Relaxed crystal structures

NaB5C (P4mm), no spin, relaxed in r2SCAN:
{"group": "P4mm", "cell": {"a": 4.146, "c": 3.892}, "sites": [["Na", "1a", 0, 0, 0], ["B", "4f", 0.2032, 0.5, 0.5115], ["B", "1b", 0.5, 0.5, 0.826], ["C", "1b", 0.5, 0.5, 0.2285]]}

MgB3C (P4/mbm), no spin, relaxed in r2SCAN:
{"group": "P4/mbm", "cell": {"a": 6.566, "c": 4.149}, "sites": [["Mg", "4g", 0.3363, 0.8363, 0], ["B", "4e", 0, 0, 0.1983], ["B", "8j", 0.1871, 0.032, 0.5], ["C", "4h", 0.0802, 0.5802, 0.5]]}
